Orthorhombic CuAg3TiTe4 from first principles

This crystal was built from Cu4TiTe4 (I-42m; itself a constructed crystal) by replacing 75% of the Cu by Ag in an ordered pattern.

Method
We optimised the atoms and lattice with plane-wave HSE06 in VASP, keeping the symmetry. We then ran SCAN (GPAW) on the result. For comparison we relaxed it with r2SCAN (VASP) and the machine-learned potential PET-OMat-S.

Computing times, on virtual CPUs of a shared Intel Xeon server
Method | k-points | One run
HSE06 (VASP) | 2×2×2 | not given
r2SCAN (VASP) | 6×6×6 | not given
SCAN (GPAW) | 6×6×6 | 19 min on 8 CPUs
PET-OMat-S | n/a | under 1 s on 1 CPU
One run is the wall time to compute the 9-atom cell from scratch, at fixed geometry with those k-points, plus any analysis of its bands, orbitals and charges, which differs between methods. Semilocal runs correct the energies, forces and stresses of HSE06 (VASP) for a coarse k-mesh, and a single run's time leaves them out.

Spin-orbit coupling is left out of the properties listed below, though the crystal holds Te. Optical values are for the mean permittivity over polarisations, from direct transitions, broadened by 0.1 eV or more, and lack excitons, local fields and phonons. They have a k-mesh of their own (8×8×8), which can leave them a few per cent off. For HSE06 they come from its own bands, often on a coarser mesh. The onset of absorption is not the band gap. In tests on known crystals, it was typically 23% too low in PBEsol and 8% too low in r2SCAN, but 9% too high with the hybrid HSE06. In tests on transparent crystals, the index at 589 nm was typically 11% too high in PBEsol and 6% too high in r2SCAN, and 3 or 4% off with the hybrid HSE06. In tests on known crystals, the index and extinction at 193 nm were typically 0.1 off, and at times 0.6. A method whose gap is too narrow can find absorption in a crystal that is really transparent at that wavelength. The HSE06 k-mesh is coarse, which can put its gap about 0.1 eV off.

Structure
The crystal is orthorhombic, I222 (No. 23), with a = 6.152 Å, b = 6.442 Å, c = 12.857 Å. Its sites are Ti 2a (0, 0, 0); Cu 2b (1/2, 0, 0); Ag 2d (0, 1/2, 0), 4i (0, 0, 0.2456); Te 8k (0.260, 0.233, 0.1159).

Properties
Property | Method and value
Band gap (eV) | HSE06 gives 1.66, r2SCAN gives 1.17, SCAN gives 1.15
Formation energy (eV/atom) | HSE06 gives −0.417, r2SCAN gives −0.352, PET-OMat-S gives −0.302
Volume per atom (Å³) | HSE06 gives 28.31, r2SCAN gives 27.95, PET-OMat-S gives 28.59
Onset of strong absorption (10 per μm), in eV | HSE06 gives 2.19, r2SCAN gives 1.61
Reflectance at 589 nm (%) | HSE06 gives 33.8, r2SCAN gives 41.1
Refractive index at 589 nm | HSE06 gives 3.75, r2SCAN gives 3.52
Extinction coefficient at 193 nm | HSE06 gives 1.68, r2SCAN gives 1.89

In HSE06 the gap is indirect.

Stability
At 0 K, PET-OMat-S finds no imaginary vibration in a supercell of 72 atoms. Its HSE06 energy of mixing from Cu4TiTe4 and Ag4TiTe4 in the I-42m structure is −11 meV/atom.